Relaxed point defects in AgCd2AlTe4 (I-42m)

Each is one defect in a periodic cell, named by the atoms that it adds and removes. Nearby atoms may have rearranged, and its site needn't be the most stable one. Unless it was free, the lattice is the bulk crystal's, which may come from another functional.

Ca in place of one Al atom (Ag6Al5CaCd12Te24, charge +1), loosely relaxed in r2SCAN+rVV10:
48
Lattice="3.2152 -9.6457 -6.2629 3.2152 9.6457 -6.2629 9.6457 -3.2152 6.2629" pbc="T T T"
Cd 5.995 -3.203 -9.514
Te 7.872 -4.804 -7.886
Te 11.208 -1.375 -7.796
Te 4.856 -1.521 -7.654
Te 7.939 1.597 -7.715
Te 4.934 4.9 -7.7
Ca 7.914 -1.451 -7.51
Ag 10.092 -3.659 -6.737
Al 6.422 -6.306 -6.264
Ag 3.263 -9.579 -6.203
Al 12.783 0.046 -6.184
Al 6.33 6.428 -6.072
Te 8.118 -7.817 -4.971
Te 4.874 -4.786 -4.818
Te 14.397 -1.461 -4.795
Te 5.375 1.04 -4.77
Te 11.386 -4.868 -4.701
Te 11.266 1.614 -4.746
Te 7.921 4.84 -4.733
Te 4.829 8.015 -4.598
Te 7.375 -0.976 -4.442
Cd 6.435 -9.161 -3.3
Cd 3.295 -6.403 -3.15
Cd 9.613 -6.361 -3.09
Cd 13.007 -3.196 -3.103
Cd 3.297 0.04 -3.106
Cd 6.394 3.11 -3.121
Cd 12.86 3.253 -3.066
Cd 6.266 -3.191 -2.967
Cd 9.64 0.105 -3.027
Cd 9.55 6.374 -3.049
Te 8.088 -4.682 -1.456
Te 11.126 -1.764 -1.521
Te 1.733 1.716 -1.455
Te 11.085 -8.092 -1.434
Te 8.088 1.734 -1.362
Te 11.197 4.802 -1.38
Te 4.612 -1.681 -1.289
Ag 12.587 0.212 -0.39
Ag 6.414 -6.391 -0.062
Ag 12.773 -6.394 -0.054
Ag 6.486 -0.098 -0.012
Al 9.623 -3.211 0.086
Al 9.649 3.248 0.052
Te 11.031 1.508 1.437
Te 11.194 -4.721 1.533
Te 8.042 -1.734 1.564
Cd 9.522 -0.069 3.263

Ca in place of one Al atom (Ag6Al5CaCd12Te24, charge +3), relaxed in r2SCAN+rVV10:
48
Lattice="3.2152 -9.6457 -6.2629 3.2152 9.6457 -6.2629 9.6457 -3.2152 6.2629" pbc="T T T"
Ag 6.445 -0.072 -12.441
Cd 6.774 -3.378 -9.484
Cd 9.624 0.021 -9.182
Te 4.445 -2.188 -8.482
Te 11.424 -1.612 -7.78
Te 4.913 4.916 -7.605
Te 8.028 -4.861 -7.538
Te 7.874 1.082 -7.218
Ca 5.077 -0.276 -6.282
Ag 9.675 3.035 -6.315
Al 6.46 -6.502 -6.218
Ag 9.59 -2.954 -6.232
Te 7.959 -0.999 -5.237
Te 11.169 -4.894 -5.026
Te 8.098 4.861 -4.855
Te 4.976 -4.788 -4.837
Te 14.438 -1.564 -4.781
Te 11.498 1.584 -4.788
Te 5.015 8.015 -4.761
Te 7.91 -8.035 -4.693
Te 4.742 1.987 -4.373
Cd 2.949 -6.031 -3.415
Cd 12.71 -3.261 -3.368
Cd 9.722 -6.482 -3.226
Cd 9.715 0.102 -3.237
Cd 3.198 0.138 -2.997
Cd 6.662 3.43 -2.932
Cd 6.275 -3.528 -2.748
Te 11.224 -1.668 -1.569
Te 11.17 -8.155 -1.486
Te 11.257 4.768 -1.478
Te 8.243 -4.871 -1.42
Te 4.823 -1.59 -1.444
Te 8.16 1.61 -1.442
Te 1.582 1.692 -1.348
Al 9.676 3.232 -0.067
Al 9.671 -9.701 -0.035
Ag 12.821 -6.447 -0.042
Al 3.332 -3.166 0.05
Al 9.726 -3.196 -0.025
Ag 12.813 -0.06 0.019
Ag 6.463 0.046 0.1
Te 8.205 -1.659 1.445
Te 11.351 -4.678 1.455
Te 11.226 1.685 1.467
Cd 6.553 -3.249 3.049
Cd 9.691 0.016 3.143
Cd 9.784 -6.367 3.164

Ca in place of one Al atom (Ag6Al5CaCd12Te24, atomic moments summing to 0.6 μB), relaxed in r2SCAN+rVV10:
48
Lattice="3.2152 -9.6457 -6.2629 3.2152 9.6457 -6.2629 9.6457 -3.2152 6.2629" pbc="T T T"
Ag 6.44 0.05 -12.42
Cd 5.946 -3.209 -9.548
Te 7.839 -4.756 -7.836
Te 11.212 -1.389 -7.782
Te 4.826 -1.515 -7.677
Te 7.939 1.605 -7.712
Ca 7.875 -1.44 -7.567
Te 4.88 4.908 -7.644
Ag 9.993 -3.566 -6.574
Al 6.383 -6.296 -6.249
Al 12.79 0.045 -6.182
Ag 3.396 3.033 -6.22
Al 6.381 6.463 -6.141
Te 8.11 -7.826 -4.997
Te 5.11 1.301 -4.857
Te 4.86 -4.786 -4.772
Te 14.372 -1.462 -4.752
Te 11.394 -4.926 -4.706
Te 11.274 1.584 -4.715
Te 7.925 4.879 -4.738
Te 7.599 -1.167 -4.558
Te 4.853 8.003 -4.618
Cd 6.444 -9.166 -3.297
Cd 6.274 3.173 -3.186
Cd 3.256 -6.367 -3.093
Cd 9.587 -6.374 -3.086
Cd 12.912 -3.18 -3.076
Cd 9.633 -0.02 -3.064
Cd 3.262 0.153 -3.144
Cd 12.847 3.241 -3.053
Cd 9.569 6.408 -3.067
Cd 6.39 -3.149 -3.038
Te 8.066 1.753 -1.495
Te 11.093 -8.098 -1.443
Te 8.078 -4.707 -1.423
Te 4.627 -1.651 -1.398
Te 11.18 -1.69 -1.411
Te 1.665 1.731 -1.415
Te 11.179 4.805 -1.385
Ag 6.507 -0.083 -0.099
Ag 6.411 -6.416 -0.009
Ag 12.776 -6.397 -0.033
Al 9.628 3.192 -0.007
Al 9.643 -3.221 0.074
Te 11.102 1.467 1.327
Te 8.051 -1.71 1.53
Te 11.182 -4.729 1.561
Cd 9.562 -0.013 3.2

Ca in place of one Al atom (Ag6Al5CaCd12Te24, charge +2, atomic moments summing to 0.7 μB), loosely relaxed in r2SCAN+rVV10:
48
Lattice="3.2152 -9.6457 -6.2629 3.2152 9.6457 -6.2629 9.6457 -3.2152 6.2629" pbc="T T T"
Cd 5.983 -3.219 -9.507
Te 7.869 -4.806 -7.889
Te 11.217 -1.387 -7.784
Te 7.954 1.612 -7.731
Te 4.93 4.898 -7.708
Te 4.872 -1.488 -7.646
Ca 7.942 -1.477 -7.49
Ag 10.104 -3.684 -6.742
Al 6.425 -6.319 -6.27
Ag 3.266 -9.575 -6.209
Al 12.783 0.048 -6.173
Al 6.33 6.419 -6.078
Te 8.102 -7.827 -4.946
Te 4.883 -4.771 -4.827
Te 14.395 -1.48 -4.794
Te 5.381 1.049 -4.793
Te 11.39 -4.876 -4.695
Te 11.259 1.616 -4.739
Te 7.923 4.847 -4.726
Te 4.805 8.003 -4.604
Te 7.38 -0.969 -4.441
Cd 6.447 -9.239 -3.307
Cd 3.279 -6.399 -3.167
Cd 9.622 -6.369 -3.085
Cd 12.973 -3.185 -3.091
Cd 3.301 0.052 -3.114
Cd 6.385 3.115 -3.133
Cd 12.866 3.253 -3.079
Cd 6.268 -3.167 -2.959
Cd 9.63 0.118 -3.017
Cd 9.56 6.376 -3.046
Te 8.073 -4.693 -1.459
Te 11.113 -1.747 -1.509
Te 1.725 1.714 -1.46
Te 11.095 -8.094 -1.421
Te 8.068 1.745 -1.358
Te 11.207 4.803 -1.387
Te 4.606 -1.66 -1.278
Ag 12.609 0.203 -0.373
Ag 12.791 -6.383 -0.058
Ag 6.41 -6.387 -0.045
Ag 6.483 -0.081 0.002
Al 9.652 3.251 0.043
Al 9.608 -3.208 0.076
Te 11.026 1.504 1.428
Te 11.207 -4.709 1.508
Te 8.037 -1.731 1.559
Cd 9.52 -0.069 3.256

Ca in place of one Al atom (Ag12Al11CaCd24Te48, charge -1), relaxed in r2SCAN+rVV10:
96
Lattice="-9.6457 -9.6457 -6.2629 9.6457 -9.6457 -6.2629 6.4305 -6.4305 12.5257" pbc="T T T"
Te -1.659 -17.609 -11.011
Cd 0.103 -16.017 -9.483
Te 1.779 -17.53 -7.905
Te -1.518 -14.435 -7.768
Te 4.935 -14.363 -7.775
Ca 0.01 -19.269 -6.271
Ag -3.283 -15.992 -6.293
Al -0.013 -12.903 -6.267
Al -6.456 -12.82 -6.257
Al 6.461 -12.835 -6.305
Ag 3.099 -9.659 -6.251
Ag 3.306 -15.977 -6.213
Te 7.98 -14.455 -4.92
Te 4.838 -11.353 -4.875
Te -4.802 -7.958 -4.925
Te 4.873 -17.76 -4.763
Te 1.52 -14.414 -4.767
Te -4.923 -14.347 -4.783
Te -1.532 -11.35 -4.795
Te -7.974 -11.288 -4.789
Te 1.504 -7.947 -4.762
Te 1.741 -21.021 -4.617
Te -1.743 -17.537 -4.615
Cd 6.427 -16.022 -3.185
Cd 9.592 -12.894 -3.223
Cd 6.391 -9.707 -3.2
Cd -6.362 -9.567 -3.222
Cd -3.234 -6.454 -3.152
Cd 3.256 -19.339 -3.051
Cd -3.211 -12.865 -3.108
Cd 3.228 -12.87 -3.145
Cd -0.008 -9.676 -3.125
Cd 3.242 -6.425 -3.13
Cd -0.072 -16.008 -3.047
Te 7.91 -11.392 -1.637
Te 1.649 -17.618 -1.483
Te 8.133 -17.522 -1.5
Te 4.713 -14.576 -1.476
Te -4.772 -11.159 -1.496
Te 1.706 -11.177 -1.464
Te -1.703 -8.138 -1.491
Te 4.782 -8.113 -1.494
Te 1.695 -4.729 -1.495
Te 4.822 -20.965 -1.371
Te -1.685 -14.448 -1.357
Ag 0.049 -6.485 -0.092
Ag 6.446 -25.667 0.013
Al 3.248 -22.524 0.027
Ag 6.453 -19.15 -0.008
Al -3.199 -16.069 0.036
Al 3.172 -16.097 -0.009
Al 9.671 -16.012 -0.007
Ag -6.347 -12.91 -0.027
Ag 6.351 -12.924 0.041
Al -3.253 -9.637 0.001
Al 3.248 -9.632 -0.006
Ag 0.04 -12.782 0.082
Te 8.16 -20.881 1.366
Te -1.641 -17.622 1.46
Te 4.721 -17.594 1.489
Te 11.167 -17.557 1.496
Te -4.711 -14.537 1.517
Te 1.687 -14.526 1.488
Te 8.135 -14.495 1.486
Te -1.697 -11.124 1.5
Te 4.785 -11.142 1.491
Te 1.719 -8.084 1.457
Cd 3.217 -19.322 3.137
Cd 9.646 -19.286 3.13
Cd -0.003 -16.061 3.137
Cd 6.457 -16.059 3.091
Cd 3.244 -12.834 3.117
Cd 0.006 -9.577 3.118
Cd 12.86 -16.03 3.154
Cd 9.709 -12.891 3.216
Cd -3.216 -12.821 3.156
Cd 6.382 -9.561 3.222
Cd 3.246 -6.412 3.158
Te 1.558 -11.278 4.746
Te 1.537 -17.761 4.776
Te 7.922 -17.786 4.771
Te -1.518 -14.369 4.791
Te 4.927 -14.383 4.764
Te 7.952 -11.326 4.783
Te 1.544 -4.843 4.762
Te 11.332 -14.454 4.901
Te 4.827 -7.941 4.909
Ag 3.294 -16.127 6.185
Al 0.044 -12.825 6.221
Ag 9.646 -9.674 6.239
Al 6.424 -12.841 6.265
Ag 3.152 -9.663 6.344
Te 4.892 -11.314 7.749
Te 11.329 -11.327 7.717
Cd 6.433 -9.616 9.386
Te 4.79 -8.059 11.057

Ge in place of one Te atom (Ag6Al6Cd12GeTe23, charge +2), relaxed in r2SCAN+rVV10:
48
Lattice="3.2152 -9.6457 -6.2629 3.2152 9.6457 -6.2629 9.6457 -3.2152 6.2629" pbc="T T T"
Cd 6.4 -3.141 -9.305
Te 4.771 4.703 -7.875
Te 11.381 -1.665 -7.768
Te 7.972 -4.83 -7.71
Te 5.068 -1.266 -7.693
Ge 7.582 2.362 -7.015
Ag 3.318 -3.031 -6.385
Al 6.325 6.238 -6.433
Al 6.402 -6.401 -6.324
Ag 15.998 -3.263 -6.207
Ag 9.607 -3.185 -6.207
Al 6.396 0.319 -6.001
Te 7.758 4.398 -5.106
Te 11.183 1.349 -4.963
Te 4.921 -4.782 -4.912
Te 4.92 7.825 -4.873
Te 7.999 -7.818 -4.793
Te 11.387 -4.792 -4.805
Te 7.964 -1.422 -4.823
Te 14.472 -1.466 -4.736
Te 4.586 1.512 -4.569
Cd 6.962 -10.06 -3.656
Cd 12.783 3.04 -3.376
Cd 3.498 -6.368 -3.16
Cd 6.42 -3.126 -3.225
Cd 9.797 -6.388 -3.147
Cd 12.91 -3.146 -3.1
Cd 3.031 -0.165 -2.962
Cd 9.597 -0.058 -3.034
Cd 6.274 3.071 -2.994
Te 8.218 -4.616 -1.64
Te 11.251 -8.067 -1.465
Te 11.322 4.536 -1.451
Te 4.727 -1.787 -1.426
Te 11.227 -1.638 -1.418
Te 8.093 1.65 -1.41
Te 1.595 1.65 -1.389
Ag 6.791 -6.361 -0.176
Al 9.742 -9.686 -0.087
Al 9.679 -3.186 0.002
Ag 6.323 0.011 0.02
Ag 12.783 0.068 0.125
Al 9.623 3.195 0.055
Te 11.145 -4.816 1.435
Te 8.052 -1.694 1.429
Te 11.152 1.725 1.586
Cd 9.621 -0.05 3.136
Cd 6.755 -3.261 3.303

Ge in place of one Te atom (Ag12Al12Cd24GeTe47, charge -2), relaxed in r2SCAN+rVV10:
96
Lattice="-9.6457 -9.6457 -6.2629 9.6457 -9.6457 -6.2629 6.4305 -6.4305 12.5257" pbc="T T T"
Ag 0.008 -19.28 -12.475
Te -1.66 -17.556 -11.044
Cd 0.211 -16.364 -9.172
Te -1.49 -14.412 -7.788
Te 4.891 -14.401 -7.705
Ge 1.623 -17.669 -7.54
Al 0.137 -19.151 -6.408
Ag 3.225 -22.442 -6.278
Ag -3.15 -16.06 -6.273
Ag 3.158 -16.134 -6.325
Al -0.021 -12.881 -6.274
Al 6.438 -12.854 -6.278
Ag 3.215 -9.664 -6.259
Ag -3.239 -9.638 -6.254
Te 4.913 -17.747 -4.796
Te -4.879 -14.404 -4.813
Te 1.543 -14.382 -4.792
Te 7.977 -14.38 -4.789
Te -7.917 -11.305 -4.781
Te -1.543 -11.321 -4.801
Te 4.914 -11.315 -4.784
Te -4.95 -8.023 -4.782
Te 1.535 -7.975 -4.79
Cd 3.197 -19.311 -3.198
Cd -0.018 -16.096 -3.188
Cd -3.295 -6.466 -3.15
Cd 6.445 -16.086 -3.139
Cd -3.226 -12.846 -3.117
Cd 3.205 -12.848 -3.143
Cd 9.646 -12.787 -3.14
Cd -0.024 -9.646 -3.126
Cd 6.504 -9.64 -3.141
Cd 3.234 -6.441 -3.134
Cd -6.716 -9.438 -2.906
Te 4.731 -20.959 -1.481
Te 1.679 -17.615 -1.497
Te 8.121 -17.611 -1.456
Te -1.672 -14.554 -1.48
Te 4.747 -14.54 -1.479
Te 1.678 -11.166 -1.461
Te -4.764 -11.144 -1.527
Te -1.694 -8.101 -1.471
Te 4.777 -8.111 -1.469
Te 1.681 -4.764 -1.488
Te 8.116 -11.172 -1.434
Ag 0.002 -19.289 -0.016
Ag 6.438 -19.312 0.005
Al 3.209 -16.085 -0.018
Al 9.663 -16.07 0.002
Ag -0.006 -12.863 -0.009
Ag 6.435 -12.856 -0.015
Al -3.238 -9.669 -0.016
Al 3.225 -9.631 0
Ag -0.01 -6.423 -0.006
Al 3.197 -3.213 0.008
Te 1.676 -20.964 1.461
Te 8.052 -21.019 1.485
Te 4.744 -17.617 1.462
Te 11.17 -17.624 1.492
Te -4.76 -14.525 1.457
Te 1.674 -14.547 1.465
Te 8.105 -14.544 1.469
Te -1.679 -11.19 1.469
Te 4.748 -11.184 1.476
Te 11.144 -11.187 1.453
Te 1.678 -8.098 1.473
Te 8.103 -8.144 1.456
Cd 9.615 -19.366 3.114
Cd -0.015 -16.07 3.144
Cd 6.44 -16.097 3.132
Cd 12.864 -16.073 3.13
Cd -3.222 -12.858 3.142
Cd 3.207 -12.861 3.135
Cd 9.66 -12.85 3.121
Cd -0.008 -9.647 3.129
Cd 6.439 -9.621 3.126
Cd 3.216 -6.4 3.132
Cd 3.23 -19.308 3.157
Te 1.525 -17.758 4.786
Te 7.974 -17.772 4.791
Te -1.537 -14.388 4.802
Te 4.893 -14.408 4.788
Te 11.309 -14.409 4.793
Te 1.532 -11.325 4.79
Te 7.951 -11.334 4.797
Te 4.875 -7.965 4.803
Te 1.533 -4.867 4.793
Al 0.002 -12.852 6.303
Al 6.42 -12.865 6.269
Al 12.863 -12.879 6.261
Ag 3.202 -9.651 6.271
Al 6.425 -6.424 6.259
Te 4.873 -11.342 7.747
Te 7.963 -7.971 7.729
Cd 6.419 -9.65 9.395
Te 4.774 -8.087 11.061

Ge in place of one Te atom (Ag12Al12Cd24GeTe47, atomic moments summing to 1.1 μB), relaxed in r2SCAN+rVV10:
96
Lattice="-9.6457 -9.6457 -6.2629 9.6457 -9.6457 -6.2629 6.4305 -6.4305 12.5257" pbc="T T T"
Ag 0.008 -19.282 -12.479
Te -1.62 -17.594 -10.977
Cd 0.218 -16.162 -9.299
Te -1.494 -14.458 -7.769
Te 4.905 -14.391 -7.731
Ge 1.504 -17.778 -7.575
Ag 3.146 -16.159 -6.431
Ag -3.212 -16.074 -6.274
Al -0.015 -12.881 -6.289
Al 6.446 -12.852 -6.252
Ag -3.216 -9.65 -6.264
Ag 3.221 -9.653 -6.259
Al 0.034 -19.237 -6.242
Al -6.442 -12.816 -6.214
Te 4.837 -17.761 -4.854
Te 1.536 -14.467 -4.858
Te 7.976 -14.394 -4.779
Te -1.532 -11.336 -4.799
Te 4.898 -11.326 -4.784
Te -4.885 -7.957 -4.801
Te 1.545 -7.969 -4.784
Te -7.942 -11.253 -4.711
Cd 6.402 -16.092 -3.171
Cd 3.202 -12.899 -3.177
Cd 3.195 -19.323 -3.139
Cd -0.032 -16.099 -3.137
Cd -3.24 -12.85 -3.138
Cd 9.644 -12.822 -3.124
Cd 0.002 -9.652 -3.135
Cd 6.455 -9.653 -3.119
Cd -3.203 -6.426 -3.14
Cd 3.209 -6.419 -3.114
Cd -6.514 -9.409 -3.02
Te 4.755 -20.972 -1.466
Te 1.674 -17.62 -1.481
Te 8.095 -17.616 -1.486
Te 4.744 -14.552 -1.49
Te -1.689 -14.527 -1.475
Te 1.683 -11.206 -1.494
Te -4.809 -11.138 -1.511
Te -1.678 -8.113 -1.47
Te 4.749 -8.115 -1.474
Te 8.128 -11.159 -1.448
Te 1.685 -4.721 -1.441
Al 3.254 -22.517 0.044
Ag 6.43 -19.294 -0.004
Al 3.21 -16.083 -0.006
Al 9.639 -16.072 -0.01
Ag -0.003 -12.858 -0.006
Ag 6.429 -12.867 -0.025
Ag -6.433 -12.849 -0.012
Al -3.23 -9.667 -0.028
Al 3.216 -9.66 -0.012
Ag -0.001 -6.422 -0.002
Te 8.122 -20.963 1.46
Te 4.752 -17.618 1.47
Te 11.182 -17.604 1.469
Te -4.758 -14.53 1.464
Te 1.673 -14.541 1.464
Te 8.103 -14.535 1.469
Te -1.692 -11.185 1.466
Te 4.749 -11.203 1.462
Te 11.171 -11.21 1.484
Te 1.675 -8.117 1.456
Te 8.065 -8.116 1.493
Te 4.751 -4.757 1.461
Cd 3.226 -19.309 3.135
Cd 9.656 -19.29 3.126
Cd -0.003 -16.075 3.135
Cd 6.43 -16.078 3.13
Cd 12.868 -16.074 3.139
Cd -3.217 -12.867 3.136
Cd 3.207 -12.865 3.128
Cd 9.655 -12.878 3.149
Cd 6.405 -9.662 3.143
Cd -0.006 -9.647 3.118
Cd 3.208 -6.43 3.126
Te 1.541 -17.762 4.793
Te 7.97 -17.762 4.793
Te -1.539 -14.4 4.802
Te 4.888 -14.398 4.797
Te 11.35 -14.402 4.825
Te 1.538 -11.313 4.778
Te 7.964 -11.332 4.793
Te 4.88 -7.965 4.798
Te 1.531 -4.891 4.784
Al 0.01 -12.851 6.249
Al 6.433 -12.863 6.271
Ag 3.209 -9.646 6.266
Ag 9.641 -9.649 6.262
Al 6.425 -6.431 6.264
Te 4.901 -11.311 7.736
Te 11.32 -11.327 7.734
Te 7.965 -7.969 7.736
Cd 6.43 -9.635 9.413
Te 4.766 -8.089 11.076

Ge in place of one Te atom (Ag12Al12Cd24GeTe47, charge -1, atomic moments summing to 0.5 μB), relaxed in r2SCAN+rVV10:
96
Lattice="-9.6457 -9.6457 -6.2629 9.6457 -9.6457 -6.2629 6.4305 -6.4305 12.5257" pbc="T T T"
Ag 0.017 -19.274 -12.446
Te -1.61 -17.547 -10.969
Cd 0.189 -16.155 -9.135
Te -1.559 -14.37 -7.773
Ge 1.497 -17.793 -7.672
Te 4.908 -14.388 -7.741
Ag 3.142 -16.164 -6.464
Ag 3.219 -22.48 -6.27
Al 0.085 -19.21 -6.303
Ag -3.183 -16.074 -6.273
Al -0.027 -12.87 -6.295
Al 6.447 -12.856 -6.259
Ag 3.226 -9.656 -6.259
Ag -3.221 -9.642 -6.258
Al -6.45 -12.813 -6.21
Te 4.844 -17.769 -4.873
Te 1.535 -14.458 -4.878
Te 7.978 -14.389 -4.777
Te -1.522 -11.315 -4.798
Te 4.909 -11.324 -4.783
Te -4.91 -8.004 -4.775
Te 1.548 -7.967 -4.785
Te -7.904 -11.251 -4.7
Cd 3.199 -19.328 -3.165
Cd -0.02 -16.11 -3.168
Cd 6.398 -16.108 -3.191
Cd -3.193 -12.885 -3.161
Cd 3.194 -12.904 -3.199
Cd -3.235 -6.454 -3.157
Cd 9.659 -12.801 -3.136
Cd 0.001 -9.646 -3.129
Cd 6.489 -9.636 -3.138
Cd 3.22 -6.418 -3.112
Cd -6.498 -9.453 -2.859
Te 4.75 -20.964 -1.472
Te 1.685 -17.619 -1.491
Te 8.097 -17.607 -1.492
Te -1.663 -14.557 -1.477
Te 4.745 -14.55 -1.508
Te -4.716 -11.215 -1.507
Te 1.692 -11.203 -1.497
Te -1.68 -8.111 -1.464
Te 4.766 -8.114 -1.475
Te 8.131 -11.161 -1.45
Te 1.688 -4.727 -1.447
Al 3.261 -22.525 0.04
Ag 6.442 -19.3 -0.004
Al 3.217 -16.079 -0.018
Al 9.645 -16.071 -0.016
Ag 0.003 -12.859 -0.011
Ag 6.432 -12.864 -0.039
Al -3.217 -9.689 -0.023
Al 3.225 -9.655 -0.015
Ag 0.001 -6.421 0
Te 8.075 -20.986 1.488
Te 4.758 -17.611 1.454
Te 11.175 -17.608 1.475
Te 1.678 -14.543 1.463
Te 8.104 -14.536 1.46
Te -1.668 -11.188 1.482
Te 4.752 -11.204 1.462
Te 11.158 -11.212 1.481
Te 1.68 -8.119 1.461
Te 8.08 -8.138 1.477
Te 4.753 -4.765 1.452
Cd 3.197 -19.266 3.119
Cd 9.632 -19.323 3.105
Cd -0.012 -16.063 3.141
Cd 6.436 -16.081 3.125
Cd 12.869 -16.08 3.142
Cd -3.215 -12.866 3.141
Cd 3.206 -12.859 3.136
Cd 9.659 -12.879 3.145
Cd 0.004 -9.651 3.135
Cd 6.42 -9.649 3.13
Cd 3.213 -6.423 3.129
Te 7.977 -17.762 4.79
Te 1.525 -17.746 4.796
Te -1.539 -14.392 4.812
Te 4.896 -14.402 4.791
Te 11.348 -14.403 4.821
Te 1.528 -11.331 4.799
Te 7.96 -11.334 4.79
Te 4.88 -7.972 4.802
Te 1.537 -4.882 4.785
Al 0 -12.859 6.308
Al 6.43 -12.862 6.271
Ag 3.204 -9.653 6.27
Ag 9.645 -9.646 6.253
Al 6.428 -6.433 6.263
Te 4.898 -11.32 7.746
Te 11.323 -11.325 7.726
Te 7.968 -7.972 7.737
Te 4.89 -4.891 7.731
Cd 6.426 -9.636 9.419
Te 4.778 -8.08 11.091

Ge in place of one Te atom (Ag12Al12Cd24GeTe47, charge +1, atomic moments summing to 0.6 μB), relaxed in r2SCAN+rVV10:
96
Lattice="-9.6457 -9.6457 -6.2629 9.6457 -9.6457 -6.2629 6.4305 -6.4305 12.5257" pbc="T T T"
Te -1.587 -17.587 -10.966
Cd 0.236 -16.112 -9.278
Te -1.525 -14.453 -7.777
Te 4.912 -14.379 -7.762
Ge 1.452 -17.83 -7.55
Ag 3.145 -16.156 -6.502
Al -0.023 -12.889 -6.317
Al 6.446 -12.846 -6.265
Ag -3.197 -9.659 -6.252
Ag 3.202 -9.644 -6.252
Al -6.431 -12.795 -6.218
Ag 9.625 -9.663 -6.236
Al 0.019 -19.284 -6.138
Te 4.76 -17.791 -4.93
Te 1.515 -14.539 -4.926
Te 7.97 -14.398 -4.799
Te -1.521 -11.367 -4.797
Te 4.895 -11.326 -4.794
Te -4.881 -7.949 -4.805
Te 1.546 -7.95 -4.779
Te -7.947 -11.23 -4.708
Cd 6.361 -16.098 -3.223
Cd -3.248 -12.878 -3.154
Cd 3.21 -12.947 -3.221
Cd 0.01 -9.651 -3.153
Cd -3.182 -6.42 -3.157
Cd 3.187 -19.341 -3.117
Cd -0.052 -16.103 -3.12
Cd 9.642 -12.842 -3.126
Cd 6.441 -9.642 -3.126
Cd 3.194 -6.392 -3.091
Cd -6.472 -9.41 -3.013
Te 4.781 -20.967 -1.462
Te 1.677 -17.616 -1.486
Te 8.059 -17.612 -1.525
Te 4.748 -14.564 -1.503
Te -1.686 -14.517 -1.473
Te -4.817 -11.177 -1.518
Te 1.684 -11.25 -1.54
Te -1.68 -8.121 -1.49
Te 4.736 -8.12 -1.483
Te 8.146 -11.143 -1.443
Te 1.674 -4.701 -1.421
Al -3.24 -9.677 -0.068
Ag 6.433 -19.277 0.007
Al 3.207 -16.084 -0.004
Al 9.608 -16.071 -0.039
Ag 6.433 -12.877 -0.036
Ag -0.007 -12.837 -0.001
Al 3.207 -9.696 -0.047
Ag -0.001 -6.432 -0.019
Ag 6.411 -6.43 -0.02
Al 3.275 -22.499 0.052
Te -1.663 -17.619 1.447
Te 11.166 -17.586 1.443
Te 4.751 -11.214 1.435
Te 1.672 -8.141 1.417
Te 8.133 -20.96 1.454
Te 4.744 -17.615 1.476
Te 1.666 -14.54 1.451
Te 8.102 -14.531 1.462
Te 11.171 -11.268 1.527
Te -1.72 -11.173 1.456
Te 8.035 -8.118 1.51
Te 4.731 -4.759 1.454
Cd 3.197 -19.308 3.119
Cd 9.648 -19.254 3.115
Cd 0.006 -16.084 3.125
Cd 6.417 -16.063 3.127
Cd 12.856 -16.065 3.11
Cd -3.218 -12.892 3.126
Cd 3.217 -12.879 3.114
Cd -0.002 -9.642 3.104
Cd 3.196 -6.463 3.098
Cd 9.651 -12.937 3.21
Cd 6.378 -9.687 3.157
Te 1.554 -17.748 4.803
Te 7.957 -17.748 4.79
Te -1.542 -14.416 4.797
Te 4.886 -14.399 4.807
Te 1.546 -11.313 4.765
Te 7.961 -11.343 4.793
Te 4.87 -7.972 4.793
Te 1.525 -4.908 4.763
Te 11.382 -14.424 4.86
Al 0.012 -12.854 6.228
Ag 9.645 -9.658 6.234
Al 6.435 -6.443 6.243
Al 6.427 -12.863 6.273
Ag 3.2 -9.649 6.275
Ag 3.206 -3.24 6.252
Te 4.911 -11.296 7.733
Te 11.314 -11.334 7.729
Te 4.894 -4.899 7.706
Cd 6.453 -9.628 9.398
Te 4.755 -8.091 11.047

Fe in place of one Al atom (Ag6Al5Cd12FeTe24, charge -1, atomic moments summing to 3.6 μB), relaxed in r2SCAN+rVV10:
48
Lattice="3.2152 -9.6457 -6.2629 3.2152 9.6457 -6.2629 9.6457 -3.2152 6.2629" pbc="T T T"
Ag 6.419 -0.015 -12.48
Cd 6.369 -3.194 -9.383
Te 7.953 -4.873 -7.731
Te 4.902 -1.521 -7.729
Te 11.325 -1.535 -7.739
Te 7.967 1.528 -7.734
Te 4.907 4.875 -7.731
Al 6.425 -6.414 -6.264
Fe 6.435 0.008 -6.257
Al 12.863 -0.008 -6.254
Al 6.436 6.425 -6.257
Ag 9.624 -3.192 -6.245
Ag 3.238 3.195 -6.237
Te 7.98 -7.974 -4.828
Te 4.893 -4.869 -4.805
Te 11.318 -4.898 -4.816
Te 7.96 -1.529 -4.789
Te 14.388 -1.531 -4.765
Te 4.897 1.525 -4.781
Te 11.325 1.529 -4.787
Te 7.963 4.873 -4.787
Te 4.908 7.95 -4.77
Cd 9.636 -6.428 -3.153
Cd 6.423 -9.596 -3.121
Cd 3.28 -6.445 -3.124
Cd 12.868 -3.268 -3.112
Cd 6.472 -3.196 -3.147
Cd 9.646 -0.062 -3.149
Cd 3.218 0.048 -3.138
Cd 6.367 3.203 -3.136
Cd 12.873 3.194 -3.122
Cd 9.635 6.415 -3.13
Te 11.169 -8.112 -1.481
Te 8.115 -4.761 -1.465
Te 4.74 -1.689 -1.484
Te 11.198 -1.69 -1.455
Te 8.121 1.677 -1.506
Te 11.191 4.745 -1.466
Te 1.655 1.674 -1.443
Ag 12.861 -6.416 -0.052
Ag 6.427 -6.446 -0.032
Al 9.659 -3.227 0.006
Ag 6.448 -0.015 -0.046
Al 9.637 3.2 -0.013
Te 11.186 -4.763 1.484
Te 8.106 -1.691 1.469
Te 11.175 1.664 1.456
Cd 9.645 -0.006 3.133
